Relaxed surfaces of HoGaO3 (P63cm)

Miller indices refer to the conventional cell with roughly a = 6.0 Å, c = 11.6 Å. A slab's termination, or an adsorbate's site, needn't be the most stable one. Unless it was free, the lattice is the bulk crystal's, which may come from another functional.

A (11-20) slab (24 Ga, 24 Ho and 72 O atoms), relaxed in r2SCAN:
120
Lattice="10.4208 0 0 0 11.5968 0 0 0 26.703" pbc="T T F"
O 0 1.514 7.658
O 3.575 1.381 7.837
O 6.845 1.381 7.837
O 3.367 4.931 7.789
O 7.054 4.931 7.789
O 0 5.056 7.918
Ga 0 3.275 8.14
Ga 3.471 3.162 8.155
Ga 6.95 3.162 8.155
Ho 5.21 0.086 8.831
Ho 1.705 0.61 8.841
Ho 8.716 0.61 8.841
Ho 1.77 6.243 8.839
Ho 8.65 6.243 8.839
Ho 5.21 5.688 8.882
O 1.733 2.998 9.046
O 8.688 2.998 9.046
O 1.738 8.622 8.997
O 8.683 8.622 8.997
O 5.21 9.393 9.041
O 5.21 3.378 9.064
O 0 10.894 9.584
O 3.683 7.045 9.706
O 6.738 7.045 9.706
Ga 0 8.94 9.748
Ga 3.467 8.999 9.761
Ga 6.954 8.999 9.761
O 3.259 10.94 9.823
O 7.162 10.94 9.823
O 0 6.963 9.955
O 5.21 1.25 10.696
O 1.903 5.085 10.772
O 8.518 5.085 10.772
O 1.579 1.291 10.941
O 8.841 1.291 10.941
Ga 1.746 3.199 10.978
Ga 5.21 3.162 10.999
Ga 8.675 3.199 10.978
O 5.21 5.055 11.043
Ho 3.457 0.419 11.834
Ho 6.964 0.419 11.834
Ho 0 5.829 11.835
Ho 3.486 6.33 11.83
Ho 6.935 6.33 11.83
O 3.469 8.785 11.803
O 6.951 8.785 11.803
O 0 9.214 11.789
Ho 0 11.554 11.82
O 3.474 2.938 11.895
O 6.946 2.938 11.895
O 0 3.474 11.886
O 5.21 10.85 12.674
O 1.602 7.089 12.774
O 8.818 7.089 12.774
Ga 1.735 8.969 12.782
Ga 5.21 8.989 12.775
Ga 8.685 8.969 12.782
O 1.858 10.838 12.943
O 8.563 10.838 12.943
O 5.21 7.119 13.037
O 0 1.321 13.666
O 3.353 5.04 13.76
O 7.068 5.04 13.76
O 3.608 1.29 13.929
O 6.813 1.29 13.929
Ga 0 3.191 13.928
Ga 3.475 3.17 13.921
Ga 6.946 3.17 13.921
O 0 5.052 14.029
O 1.736 8.737 14.808
O 8.685 8.737 14.808
O 5.21 9.273 14.817
Ho 5.21 0.031 14.868
Ho 1.725 0.531 14.873
Ho 8.696 0.531 14.873
O 1.741 2.987 14.9
O 8.68 2.987 14.9
O 5.21 3.416 14.914
Ho 5.21 5.755 14.883
Ho 1.754 6.217 14.869
Ho 8.667 6.217 14.869
Ga 0 8.961 15.704
Ga 3.465 8.998 15.725
Ga 6.956 8.998 15.725
O 0 10.854 15.66
O 3.631 7.09 15.762
O 6.79 7.09 15.762
O 3.308 10.883 15.931
O 7.113 10.883 15.931
O 0 7.048 16.007
O 5.21 1.165 16.748
Ga 1.743 3.201 16.942
Ga 8.677 3.201 16.942
O 1.951 5.141 16.88
O 8.47 5.141 16.88
O 1.528 1.247 16.997
O 8.893 1.247 16.997
Ga 5.21 3.141 16.955
O 5.21 5.096 17.119
O 0 9.177 17.639
O 3.472 2.824 17.706
O 6.948 2.824 17.706
O 0 3.595 17.662
O 3.478 8.797 17.657
O 6.943 8.797 17.657
Ho 0 11.487 17.821
Ho 3.44 0.444 17.864
Ho 6.981 0.444 17.864
Ho 0 5.884 17.872
Ho 3.506 6.409 17.862
Ho 6.915 6.409 17.862
Ga 1.74 8.96 18.548
Ga 8.681 8.96 18.548
Ga 5.21 9.073 18.563
O 5.21 10.854 18.785
O 1.635 7.179 18.866
O 8.786 7.179 18.866
O 1.843 10.73 18.914
O 8.578 10.73 18.914
O 5.21 7.312 19.045

A (21-30) slab (36 Ga, 36 Ho and 108 O atoms), relaxed in r2SCAN with the first 76 atoms held:
180
Lattice="11.5968 0 0 0 15.918 0 0 0 28.0293" pbc="T T F"
O 3.445 1.137 11.772
Ho 5.793 1.137 11.772
O 9.243 1.137 11.772
Ho 11.592 1.137 11.772
Ga 8.983 6.442 11.767
Ga 3.185 11.75 11.777
O 7.1 6.474 11.936
O 5.056 11.78 11.932
O 5.056 8.461 12.322
O 7.1 2.875 12.374
Ga 8.983 3.037 12.43
Ga 3.185 8.342 12.425
Ho 0.488 13.644 12.429
O 2.964 13.644 12.429
Ho 6.286 13.644 12.429
O 8.763 13.644 12.429
O 10.855 3.186 12.482
O 1.301 8.212 12.538
O 5.056 4.773 13.032
O 7.1 15.665 12.976
Ga 3.185 4.922 13.083
O 1.301 5.084 13.14
Ho 0.488 10.233 13.085
O 2.964 10.233 13.085
Ho 6.286 10.233 13.085
O 8.763 10.233 13.085
Ga 8.983 15.535 13.088
O 10.855 15.416 13.192
O 1.301 1.485 13.578
O 10.855 12.097 13.581
Ga 3.185 1.517 13.747
O 3.445 6.822 13.741
Ho 5.793 6.822 13.741
O 9.243 6.822 13.741
Ho 11.592 6.822 13.741
Ga 8.983 12.127 13.736
O 5.056 1.547 13.902
O 7.1 12.159 13.905
O 7.1 8.56 14.343
O 5.056 14.146 14.291
Ho 0.488 3.411 14.398
O 2.964 3.411 14.398
Ho 6.286 3.411 14.398
O 8.763 3.411 14.398
Ga 8.983 8.722 14.4
Ga 3.185 14.027 14.395
O 10.855 8.871 14.451
O 1.301 13.897 14.507
O 7.1 5.432 14.945
O 5.056 10.458 15.001
Ho 0.488 0 15.054
O 2.964 0 15.054
Ho 6.286 0 15.054
O 8.763 0 15.054
Ga 8.983 5.302 15.058
Ga 3.185 10.607 15.053
O 1.301 10.769 15.109
O 10.855 5.183 15.161
O 1.301 7.17 15.547
O 10.855 1.864 15.551
Ga 8.983 1.894 15.706
Ga 3.185 7.202 15.716
O 3.445 12.507 15.711
Ho 5.793 12.507 15.711
O 9.243 12.507 15.711
Ho 11.592 12.507 15.711
O 7.1 1.926 15.874
O 5.056 7.232 15.871
O 5.056 3.913 16.261
O 7.1 14.245 16.313
Ga 3.185 3.794 16.364
Ho 0.488 9.096 16.367
O 2.964 9.096 16.367
Ho 6.286 9.096 16.367
O 8.763 9.096 16.367
Ga 8.983 14.407 16.369
O 1.463 0.349 7.637
O 5.069 0.458 7.906
Ga 3.253 0.518 8.127
O 4.958 12.985 8.385
O 1.395 12.778 8.481
Ho 0.578 2.204 8.586
Ho 6.37 2.221 8.599
O 8.682 2.062 8.663
O 2.916 2.281 8.675
Ga 3.181 12.962 8.735
O 7.248 4.237 8.996
O 10.826 3.911 9.145
O 4.957 9.342 9.105
O 1.374 9.585 9.088
Ho 0.633 14.788 9.133
Ho 6.23 14.723 9.156
Ga 9.014 3.799 9.324
O 3.013 14.832 9.299
O 8.653 14.758 9.341
Ga 3.169 9.513 9.378
O 10.956 0.695 9.591
O 1.479 6.032 9.64
Ga 8.986 0.616 9.82
Ho 0.07 11.368 9.786
Ho 5.728 11.363 9.825
O 3.41 11.401 9.922
O 6.976 0.729 9.97
O 5.017 6.153 9.978
O 9.376 11.404 10.032
Ga 3.235 6.084 10.095
O 5.117 2.773 10.313
O 7.034 13.04 10.379
O 10.958 13.458 10.421
Ga 3.202 2.676 10.487
Ho 0.583 7.948 10.455
Ho 6.292 7.993 10.461
Ga 9.006 13.232 10.452
O 1.258 2.546 10.592
O 2.954 8.004 10.579
O 8.671 8.01 10.64
Ho 0.419 4.585 11.026
Ho 6.309 4.592 11.03
O 7.041 10.028 10.966
Ga 9.011 9.839 11.097
O 5.077 14.984 11.059
O 2.993 4.477 11.191
O 8.812 4.52 11.168
O 10.962 9.676 11.158
Ga 3.2 15.176 11.205
O 1.308 15.321 11.171
O 10.879 6.439 11.56
O 1.283 11.718 11.587
O 10.864 14.572 16.442
O 1.285 3.653 16.529
Ga 9 10.967 16.933
O 7.108 11.133 16.909
Ga 3.194 0.386 17.044
O 2.955 5.72 16.984
O 8.713 5.758 16.956
O 5.149 0.169 17.05
O 1.23 0.6 17.103
Ho 0.51 5.647 17.119
Ho 6.208 5.648 17.128
O 10.873 10.866 17.133
O 3.551 2.217 17.47
O 10.889 7.517 17.493
O 9.213 2.229 17.554
Ga 8.972 7.561 17.639
O 1.152 12.88 17.55
Ho 5.841 2.252 17.683
Ho 11.521 2.274 17.664
Ga 3.139 12.925 17.698
O 7.034 7.629 17.878
O 5.103 12.922 17.918
Ga 8.938 4.151 18.046
O 2.844 14.758 18.14
O 5.147 9.726 18.248
O 8.777 14.746 18.224
O 7.168 3.987 18.316
O 10.71 4.296 18.347
Ga 3.168 9.624 18.299
Ho 0.46 14.821 18.331
Ho 6.374 14.753 18.347
O 1.187 9.328 18.474
Ga 8.957 0.711 18.758
Ga 3.173 6.439 18.815
O 8.807 11.325 18.839
O 2.807 11.388 18.796
O 7.161 0.852 18.994
O 4.957 6.039 19
Ho 0.412 11.362 19.004
Ho 6.434 11.414 18.987
O 10.743 0.666 19.09
O 1.375 6.293 19.148
Ga 9.065 13.199 19.414
O 9.275 7.952 19.451
Ho 11.547 7.96 19.536
Ho 5.747 8.085 19.55
O 3.503 8.185 19.457
O 10.849 13.261 19.596
O 7.294 13.294 19.853
Ga 8.988 9.721 19.997
O 7.162 9.703 20.317
O 10.778 9.953 20.372

A (10-10) slab (12 Ga, 12 Ho and 36 O atoms), relaxed in r2SCAN:
60
Lattice="6.0164 0 0 0 11.5968 0 0 0 24.3063" pbc="T T F"
O 1.782 4.943 7.695
O 4.235 10.742 7.695
O 2.056 1.36 7.824
O 3.961 7.158 7.824
Ho 5.946 0.563 7.917
Ho 0.071 6.361 7.917
O 5.907 2.86 7.989
O 0.109 8.658 7.989
Ga 1.751 3.154 8.082
Ga 4.266 8.952 8.082
Ho 2.985 0.028 9.416
Ho 3.032 5.826 9.416
O 5.183 5.122 9.485
O 0.833 10.921 9.485
O 4.804 1.252 9.6
Ga 4.964 3.194 9.573
O 3.013 3.456 9.619
O 1.212 7.05 9.6
Ga 1.052 8.992 9.573
O 3.004 9.254 9.619
O 2.068 1.315 11.118
O 3.948 7.113 11.118
Ho 6.003 0.471 11.324
O 5.978 2.991 11.271
Ga 1.995 3.199 11.319
Ho 0.013 6.269 11.324
O 0.038 8.789 11.271
Ga 4.022 8.997 11.319
O 1.933 5.065 11.411
O 4.083 10.863 11.411
O 4.942 5.065 12.896
O 1.075 10.863 12.896
Ho 2.995 0.471 12.982
O 2.97 2.991 13.036
Ga 5.003 3.199 12.987
Ho 3.022 6.269 12.982
O 3.047 8.789 13.036
Ga 1.013 8.997 12.987
O 5.076 1.315 13.189
O 0.94 7.113 13.189
O 1.796 1.252 14.706
Ga 1.956 3.194 14.733
O 0.005 3.456 14.688
O 4.22 7.05 14.706
Ga 4.06 8.992 14.733
O 6.012 9.254 14.688
O 2.175 5.122 14.821
O 3.842 10.921 14.821
Ho 5.993 0.028 14.89
Ho 0.024 5.826 14.89
Ga 4.759 3.154 16.224
Ga 1.258 8.952 16.224
O 2.899 2.86 16.317
O 3.117 8.658 16.317
Ho 2.937 0.563 16.389
Ho 3.079 6.361 16.389
O 5.064 1.36 16.482
O 0.952 7.158 16.482
O 4.79 4.943 16.612
O 1.226 10.742 16.612
